Relaxed structures from a DFT study of these cases:
- the reaction H2 → H* + H* on a disordered RuO2 layer on Ru(0001), with 3.8 OH per nm² (a model of ruthenium's native oxide)
- the reaction OH* + H2 → H* + H2O on a disordered RuO2 layer on Ru(0001), with 3.8 OH per nm² (a model of ruthenium's native oxide)
- H2 adsorbed on a disordered RuO2 layer on Ru(0001), with 3.8 OH per nm² (a model of ruthenium's native oxide)

They can include metastable forms and reference structures, such as a clean host or a free molecule. Learned potentials proposed many of the starting structures, and made any amorphous part.

A slab (H6O35Ru91, net moment 3.9 μB), relaxed in r2SCAN+rVV10 with the first 25 atoms held:
132
Lattice="13.485 0 0 -6.7425 11.6784 0 0 0 25" pbc="T T F"
Ru 1.348 0.779 6
Ru 4.045 0.779 6
Ru 6.742 0.779 6
Ru 9.439 0.779 6
Ru 12.136 0.779 6
Ru 0 3.114 6
Ru 2.697 3.114 6
Ru 5.394 3.114 6
Ru 8.091 3.114 6
Ru 10.788 3.114 6
Ru -1.349 5.45 6
Ru 1.348 5.45 6
Ru 4.045 5.45 6
Ru 6.742 5.45 6
Ru 9.439 5.45 6
Ru -2.697 7.786 6
Ru 0 7.786 6
Ru 2.697 7.786 6
Ru 5.394 7.786 6
Ru 8.091 7.786 6
Ru -4.046 10.121 6
Ru -1.349 10.121 6
Ru 1.348 10.121 6
Ru 4.045 10.121 6
Ru 6.742 10.121 6
Ru 5.387 1.56 8.03
Ru 1.338 3.899 8.026
Ru 4.035 3.901 8.041
Ru 9.432 3.879 8.013
Ru -2.68 6.225 8.022
Ru -0.018 6.244 8.034
Ru -4.043 8.545 8.04
Ru 1.354 8.567 8.036
Ru 6.744 8.559 8.016
Ru -5.374 10.916 8.038
Ru -2.701 10.889 8.039
Ru 0.006 1.538 8.068
Ru 8.099 1.547 8.066
Ru 10.783 1.544 8.073
Ru 2.667 1.566 8.073
Ru -1.359 3.895 8.057
Ru 6.745 3.881 8.062
Ru 2.731 6.236 8.053
Ru 5.411 6.208 8.074
Ru 8.074 6.237 8.054
Ru -1.345 8.57 8.05
Ru 4.073 8.59 8.066
Ru -0.001 10.893 8.059
Ru 2.714 10.888 8.102
Ru 5.393 10.914 8.069
Ru 9.441 5.42 10.034
Ru 1.345 5.527 10.029
Ru 6.684 0.754 10.112
Ru 4.034 0.871 10.102
Ru 5.388 3.087 10.107
Ru 8.092 3.056 10.114
Ru 10.742 3.094 10.057
Ru -0.031 3.189 10.075
Ru 2.603 3.169 10.137
Ru 6.775 5.36 10.147
Ru -2.688 7.738 10.086
Ru 5.431 7.696 10.145
Ru -0.014 7.797 10.114
Ru 2.777 7.792 10.101
Ru 8.167 7.781 10.126
Ru 1.25 10.029 10.148
Ru -3.993 10.067 10.103
Ru 6.824 10.254 10.063
Ru 1.31 0.83 10.219
Ru 12.166 0.81 10.183
Ru 9.433 0.851 10.202
Ru -1.303 5.441 10.168
Ru 4.103 5.454 10.16
Ru -1.301 10.126 10.159
Ru 4.257 10.051 10.283
O 2.611 10.768 11.384
O -0.59 4.276 11.77
O -2.714 9.89 11.817
O 6.575 0.575 12.037
O 3.989 1.312 11.978
O 8.882 2.186 11.953
O 9.508 5.118 11.952
O 1.195 6.091 11.997
O 5.7 7.389 12.045
O 2.241 3.472 12.104
O 8.462 7.66 12.123
O 2.992 7.96 12.073
O 11.893 1.11 12.204
Ru 6.825 8.925 12.242
O 5.082 9.958 12.234
O 1.296 1.017 12.253
Ru 4.113 3.273 12.343
O 6.886 4.801 12.284
Ru -3.914 11.507 12.345
O 4.16 5.29 12.4
Ru 6.525 11.361 12.378
Ru 6.854 2.473 12.457
Ru -2.988 8.044 12.628
Ru -2.148 5.511 12.71
Ru -0.269 7.495 12.676
Ru 1.695 9.373 12.667
Ru -0.8 10.446 12.788
O -5.399 10.261 12.908
Ru 0.862 4.553 13.152
O 10.999 3.685 13.314
Ru 8.253 5.871 13.251
Ru 2.67 6.45 13.253
Ru 5.793 5.988 13.485
O 5.336 2.749 13.555
O -1.424 8.708 13.588
Ru 12.064 2.098 13.816
Ru 9.314 2.794 13.776
O -0.537 5.836 13.787
O -3.389 6.548 13.816
O 1.305 7.832 13.82
O 0.771 10.564 13.793
O -2.447 11.257 13.86
O 0.117 3.022 14.033
H 7.743 0.778 14.124
H 4.538 0.472 14.152
O 7.648 1.748 14.23
O 8.434 4.297 14.343
O 7.138 7.055 14.316
O 12.902 0.298 14.383
O 4.283 6.989 14.423
O 2.276 4.912 14.598
H 5.491 11.43 14.816
O 10.542 1.921 14.886
H 6.391 4.179 15.023
O 5.668 4.825 14.986
H 4.228 6.596 15.307
H 1.849 5.229 15.406

A slab (H6O34Ru91, net moment 3.9 μB), relaxed in r2SCAN+rVV10 with the first 25 atoms held:
131
Lattice="13.485 0 0 -6.7425 11.6784 0 0 0 25" pbc="T T F"
Ru 1.348 0.779 6
Ru 4.045 0.779 6
Ru 6.742 0.779 6
Ru 9.439 0.779 6
Ru 12.136 0.779 6
Ru 0 3.114 6
Ru 2.697 3.114 6
Ru 5.394 3.114 6
Ru 8.091 3.114 6
Ru 10.788 3.114 6
Ru -1.349 5.45 6
Ru 1.348 5.45 6
Ru 4.045 5.45 6
Ru 6.742 5.45 6
Ru 9.439 5.45 6
Ru -2.697 7.786 6
Ru 0 7.786 6
Ru 2.697 7.786 6
Ru 5.394 7.786 6
Ru 8.091 7.786 6
Ru -4.046 10.121 6
Ru -1.349 10.121 6
Ru 1.348 10.121 6
Ru 4.045 10.121 6
Ru 6.742 10.121 6
Ru 5.373 1.55 8.027
Ru 1.349 3.896 8.032
Ru 6.74 3.883 8.039
Ru 9.437 3.879 8.009
Ru -2.673 6.232 8.014
Ru -0.016 6.244 8.035
Ru 2.728 6.238 8.047
Ru 8.08 6.248 8.038
Ru -4.046 8.55 8.045
Ru 1.355 8.568 8.036
Ru 6.74 8.556 8.023
Ru -5.378 10.917 8.04
Ru -2.703 10.897 8.045
Ru 0.004 1.542 8.066
Ru 8.098 1.538 8.063
Ru 10.78 1.545 8.074
Ru 2.676 1.569 8.087
Ru -1.357 3.894 8.054
Ru 4.034 3.9 8.055
Ru 5.403 6.229 8.06
Ru -1.347 8.57 8.052
Ru 4.081 8.586 8.081
Ru -0.005 10.888 8.06
Ru 2.714 10.889 8.102
Ru 5.393 10.913 8.071
Ru 9.457 5.438 10.011
Ru 1.341 5.524 10.029
Ru 6.669 0.757 10.112
Ru 5.459 3.07 10.077
Ru 8.087 3.051 10.095
Ru 10.742 3.095 10.057
Ru -0.03 3.189 10.075
Ru 4.098 5.448 10.142
Ru 6.783 5.377 10.079
Ru -2.697 7.739 10.088
Ru -0.013 7.796 10.114
Ru 2.771 7.788 10.104
Ru 8.159 7.779 10.14
Ru 1.246 10.029 10.146
Ru -4.003 10.072 10.104
Ru 6.818 10.251 10.067
Ru 1.315 0.823 10.2
Ru 12.17 0.813 10.181
Ru 4.026 0.889 10.156
Ru 9.428 0.85 10.204
Ru 2.624 3.183 10.17
Ru -1.311 5.441 10.165
Ru 5.417 7.685 10.196
Ru -1.304 10.124 10.172
Ru 4.246 10.052 10.284
O 2.603 10.769 11.379
O -0.642 4.262 11.767
O -2.764 9.873 11.813
O 8.815 2.217 11.939
O 9.538 5.139 11.91
O 6.485 0.715 12.041
O 1.135 6.081 11.991
O 3.977 1.343 12.063
O 2.192 3.43 12.114
O 6.975 4.841 12.073
O 2.955 7.938 12.078
O 1.279 0.993 12.24
O 11.871 1.114 12.202
O 5.625 7.409 12.157
O 8.401 7.646 12.171
Ru 6.789 8.935 12.249
O 5.051 9.967 12.231
O 4.041 5.273 12.307
Ru 6.722 2.708 12.399
Ru 6.497 11.362 12.387
Ru -3.919 11.516 12.363
Ru 4.057 3.239 12.525
Ru -3.015 8.034 12.643
Ru -2.164 5.493 12.724
Ru -0.311 7.488 12.672
Ru 1.657 9.365 12.654
Ru -0.844 10.495 12.767
O -5.421 10.265 12.901
Ru 0.806 4.536 13.149
Ru 8.26 5.832 13.238
Ru 2.612 6.421 13.24
O 10.938 3.67 13.342
Ru 5.749 5.807 13.296
O -1.444 8.73 13.565
O 5.565 3.689 13.658
O 0.739 10.604 13.737
Ru 11.998 2.077 13.824
Ru 9.219 2.775 13.758
O -0.562 5.832 13.808
O -3.416 6.529 13.831
O 1.263 7.835 13.816
H 3.49 2.808 13.943
O -2.486 11.235 13.884
H 7.586 0.855 14.033
O 0.055 3 14.024
H 4.476 0.445 14.205
O 7.504 1.817 14.192
O 8.415 4.278 14.345
O 12.838 0.274 14.389
O 4.28 6.763 14.386
O 7.012 6.641 14.454
O 2.158 4.938 14.637
O 10.441 1.849 14.842
H 5.409 11.403 14.79
H 4.192 6.41 15.279
H 1.663 5.323 15.375
